Relaxed crystal structures

YVB4 (Cmmm), relaxed in r2SCAN:
{"group": "Cmmm", "cell": {"a": 7.373, "b": 9.466, "c": 3.44}, "sites": [["Y", "4i", 0, 0.3029, 0], ["V", "4g", 0.1654, 0, 0], ["B", "4h", 0.3749, 0, 0.5], ["B", "4j", 0, 0.0922, 0.5], ["B", "8q", 0.2237, 0.1566, 0.5]]}

YTaB4 (Cmmm), relaxed in r2SCAN:
{"group": "Cmmm", "cell": {"a": 7.587, "b": 9.691, "c": 3.574}, "sites": [["Y", "4i", 0, 0.3017, 0], ["Ta", "4g", 0.1741, 0, 0], ["B", "4h", 0.3814, 0, 0.5], ["B", "4j", 0, 0.0939, 0.5], ["B", "8q", 0.2241, 0.1597, 0.5]]}

YTaB4 (P6/mmm), relaxed in r2SCAN:
{"group": "P6/mmm", "cell": {"a": 3.139, "c": 7.26}, "sites": [["Y", "1a", 0, 0, 0], ["Ta", "1b", 0, 0, 0.5], ["B", "4h", "1/3", "2/3", 0.2728]]}

MgWB4 (Immm), relaxed in r2SCAN:
{"group": "Immm", "cell": {"a": 3.021, "b": 5.266, "c": 6.619}, "sites": [["Mg", "2a", 0, 0, 0], ["W", "2c", 0.5, 0.5, 0], ["B", "8l", 0, 0.3379, 0.253]]}

MgWB4 (Cmmm), relaxed in r2SCAN:
{"group": "Cmmm", "cell": {"a": 7.404, "b": 9.459, "c": 3.35}, "sites": [["Mg", "4i", 0, 0.3046, 0], ["W", "4g", 0.1742, 0, 0], ["B", "4h", 0.3828, 0, 0.5], ["B", "4j", 0, 0.0992, 0.5], ["B", "8q", 0.2271, 0.1618, 0.5]]}

TaBeB (P-6m2), relaxed in PBEsol:
{"group": "P-6m2", "cell": {"a": 3.237, "c": 3.229}, "sites": [["Ta", "1a", 0, 0, 0], ["Be", "1d", "1/3", "2/3", 0.5], ["B", "1f", "2/3", "1/3", 0.5]]}

ZrB2 (P6/mmm), relaxed in PBEsol:
{"group": "P6/mmm", "cell": {"a": 3.155, "c": 3.506}, "sites": [["Zr", "1a", 0, 0, 0], ["B", "2d", "1/3", "2/3", 0.5]]}

ThB2 (P6/mmm), relaxed in r2SCAN:
{"group": "P6/mmm", "cell": {"a": 3.332, "c": 4.245}, "sites": [["Th", "1a", 0, 0, 0], ["B", "2d", "1/3", "2/3", 0.5]]}
